Relaxed structures: Fddd TiSi2(010) on R-3c TeO3(0001)

2 cells of TiSi2(010) on 2 of TeO3(0001), with [100] along [2-1-10]; the film is strained by +2.2% and −0.6% in the plane and +0.2% along its normal. The learned potential PET-MAD placed the film on the substrate, for up to three pairs of terminations. DFT then relaxed up to 6 Å on each side of the interface, with the rest of the substrate held and the rest of the film rigid, and the same atoms of each slab alone.

The interface (54 O, 24 Si, 18 Te and 12 Ti atoms), relaxed in r2SCAN+rVV10:
108
Lattice="2.4415 4.2288 0 -7.3246 4.2288 0 0 0 48" pbc="T T F"
O -3 1.966 7.43
O 0.352 1.129 7.802
O 1.716 4.545 7.999
Te -2.31 1.37 8.981
Te -5.026 5.646 8.965
O -0.688 4.101 9.836
O -5.611 4.107 9.911
O -3.314 5.719 9.99
O -3.275 2.679 10.051
O 1.573 2.761 10.096
O -0.813 1.506 10.165
Te -2.426 6.992 11.145
Te 0.011 2.85 11.239
O -4.025 4.127 12.225
O -1.706 5.593 12.238
O -4.025 7.141 12.231
O 0.746 1.42 12.278
O -1.587 2.915 12.259
O 0.855 4.203 12.262
Te -7.307 4.229 13.382
Te -2.459 4.228 13.38
O -0.877 1.299 14.467
O -3.128 2.819 14.467
O -5.761 4.339 14.467
O -0.878 4.339 14.467
O -3.319 5.528 14.467
O -5.57 7.048 14.467
Te -2.442 1.41 15.554
Te -4.883 5.638 15.554
O 0.877 1.52 16.64
O -1.564 2.709 16.64
O -4.197 4.229 16.64
O 0.686 4.229 16.64
O -1.564 5.749 16.64
O -4.005 6.938 16.64
Te -4.883 2.819 17.727
Te 0 2.819 17.727
O -0.687 1.41 18.814
O -3.319 2.929 18.814
O 1.564 2.929 18.814
O -5.761 4.119 18.814
O -0.878 4.119 18.814
O -3.128 5.638 18.814
Te 0 0 19.901
Te -2.442 4.229 19.901
O -1.755 2.819 20.987
O -4.005 4.339 20.987
O 0.878 4.339 20.987
O -6.447 5.528 20.987
O -1.564 5.528 20.987
O -4.197 7.048 20.987
Te -4.883 5.643 22.064
Te 0.002 5.634 22.079
O -3.283 2.755 23.229
O -0.712 4.247 23.244
O -5.589 4.262 23.226
O -3.306 5.705 23.19
O -5.746 6.935 23.209
O -0.893 1.484 23.251
Te -2.445 7.039 24.226
Te -0.003 2.817 24.292
O -4.038 7.1 25.307
O -1.782 5.659 25.397
O -1.561 2.868 25.524
O -4.141 4.068 25.547
O 0.827 4.121 25.538
O 0.714 1.483 25.575
Te -4.83 8.386 26.449
Te -2.48 4.239 26.452
O -3.739 6.245 27.882
O -3.389 2.376 28.053
O -5.214 4.284 28.548
Si -2.463 6.933 28.607
Si 0.657 3.548 29.247
Ti -4.897 5.834 29.558
Ti -2.569 1.715 29.702
Si -0.099 1.586 30.493
Si -2.514 5.958 30.724
Si -1.288 3.796 30.925
Si -6.145 3.862 31.269
Ti -3.708 3.845 31.878
Ti 1.165 3.832 31.863
Si -2.529 1.702 32.581
Si -4.955 5.945 32.594
Si -0.07 1.725 33.108
Si -2.517 5.96 33.232
Ti -1.29 3.835 33.839
Ti -6.173 3.856 33.927
Si -3.724 3.831 34.626
Si 1.159 3.831 34.626
Si -2.505 1.715 35.263
Si -4.946 5.944 35.263
Ti -0.064 1.716 35.972
Ti -2.505 5.945 35.972
Si -6.165 3.829 36.659
Si -1.282 3.829 36.659
Si -3.713 3.839 37.245
Si 1.17 3.839 37.245
Ti -2.515 1.714 38.003
Ti -4.956 5.943 38.003
Si -0.062 1.709 38.814
Si -2.503 5.938 38.814
Si -6.16 3.904 39.167
Si -1.277 3.904 39.167
Ti -3.7 3.799 39.984
Ti 1.183 3.799 39.984
Si -1.772 2.059 40.59
Si -4.214 6.288 40.59

The strained slab of Fddd TiSi2(010) alone (24 Si and 12 Ti atoms), relaxed in r2SCAN+rVV10:
36
Lattice="2.4415 4.2288 0 -7.3246 4.2288 0 0 0 25.6" pbc="T T F"
Si -3.123 3.655 7.161
Si 1.76 3.655 7.161
Ti -2.261 1.373 7.744
Ti -4.702 5.602 7.744
Si 0.175 1.511 8.342
Si -2.267 5.74 8.342
Si -6.025 3.533 8.876
Si -1.142 3.533 8.875
Ti -3.573 3.551 9.767
Ti 1.31 3.551 9.767
Si -2.324 1.45 10.453
Si -4.765 5.679 10.453
Si 0.113 1.447 11.032
Si -2.328 5.675 11.032
Ti -6.002 3.557 11.71
Ti -1.119 3.557 11.71
Si -3.557 3.557 12.484
Si 1.326 3.557 12.484
Si -2.337 1.441 13.121
Si -4.779 5.67 13.121
Ti 0.104 1.442 13.83
Ti -2.338 5.671 13.83
Si -5.998 3.556 14.517
Si -1.115 3.556 14.517
Si -3.545 3.565 15.103
Si 1.338 3.565 15.103
Ti -2.347 1.44 15.861
Ti -4.789 5.669 15.861
Si 0.106 1.435 16.672
Si -2.336 5.664 16.672
Si -5.992 3.631 17.025
Si -1.109 3.631 17.025
Ti -3.532 3.525 17.842
Ti 1.351 3.525 17.842
Si -1.605 1.786 18.448
Si -4.046 6.015 18.448

The interface (54 O, 24 Si, 18 Te and 12 Ti atoms), relaxed in r2SCAN+rVV10:
108
Lattice="2.4415 4.2288 0 -7.3246 4.2288 0 0 0 44.8" pbc="T T F"
Te -7.183 4.37 6.513
O -1.114 6.045 7
O -2.249 2.693 7.081
O -4.383 4.519 7.115
O 0.869 4.332 7.35
O 0.692 1.657 7.495
O -4.084 7.137 7.463
Te -2.439 1.42 8.53
Te -4.862 5.625 8.481
O -0.762 4.173 9.471
O -3.246 5.713 9.54
O -0.863 1.478 9.605
O -3.299 2.752 9.598
O -5.703 6.983 9.624
O -5.623 4.278 9.671
Te 0.024 2.825 10.698
Te -2.454 7.053 10.691
O 0.716 1.417 11.798
O -1.571 2.915 11.761
O -4.019 4.15 11.788
O 0.851 4.175 11.775
O -1.724 5.635 11.773
O -4.028 7.117 11.8
Te 0 0 12.89
Te -2.442 4.229 12.89
O -0.877 1.299 13.977
O -3.128 2.819 13.977
O -5.761 4.339 13.977
O -0.878 4.339 13.977
O -3.319 5.528 13.977
O -5.57 7.048 13.977
Te -2.442 1.41 15.063
Te -4.883 5.638 15.063
O 0.877 1.52 16.15
O -1.564 2.709 16.15
O -4.197 4.229 16.15
O 0.686 4.229 16.15
O -1.564 5.749 16.15
O -4.005 6.938 16.15
Te -4.883 2.819 17.237
Te 0 2.819 17.237
O -0.687 1.41 18.324
O -3.319 2.929 18.324
O 1.564 2.929 18.324
O -5.761 4.119 18.324
O -0.878 4.119 18.324
O -3.128 5.638 18.324
Te 0 0 19.41
Te -2.442 4.229 19.41
O -1.72 2.84 20.545
O -4.008 4.297 20.515
O -6.468 5.538 20.517
O -1.575 5.55 20.508
O -4.188 7.029 20.484
O 0.884 4.356 20.566
Te -2.469 1.451 21.614
Te -4.878 5.612 21.581
O -3.33 2.725 22.742
O -5.656 4.248 22.702
O -0.743 4.27 22.738
O -3.31 5.745 22.68
O -5.722 6.939 22.662
O -0.952 1.507 22.893
Te 0.053 2.881 23.747
Te -2.511 7.052 23.825
O -4.096 4.328 24.706
O -4.079 7.268 25.029
O -1.812 5.865 25.125
O -1.723 2.795 25.498
O 0.183 1.293 26.047
Te -3.153 4.015 26.339
O 0.055 4.62 26.62
Si -1.299 1.679 26.665
Si -4.024 6.963 26.664
Ti -1.629 5.947 27.33
Ti -6.171 5.864 27.601
Si -0.005 3.918 28.248
Si -5.023 3.765 28.482
Si -4.991 7.983 28.825
Si -2.424 3.914 29.004
Ti -1.249 1.757 29.466
Ti -3.764 5.893 29.686
Si -1.266 5.95 30.284
Si -6.197 5.948 30.375
Si -4.979 3.813 31.016
Si -0.068 3.842 30.958
Ti -2.516 3.843 31.632
Ti -4.974 8.053 31.658
Si -1.306 1.718 32.382
Si -3.748 5.947 32.382
Si -6.19 5.945 33.019
Si -1.307 5.945 33.019
Ti -4.968 3.831 33.728
Ti -0.085 3.831 33.728
Si -2.529 3.832 34.415
Si -4.97 8.061 34.415
Si -1.305 1.732 35.001
Si -3.747 5.961 35.001
Ti -6.186 5.936 35.759
Ti -1.303 5.936 35.759
Si -4.975 3.829 36.571
Si -0.092 3.829 36.571
Si -2.467 3.874 36.923
Si -4.908 8.103 36.923
Ti -1.346 1.724 37.74
Ti -3.788 5.952 37.74
Si -3.816 2.523 38.346
Si 1.067 2.523 38.346
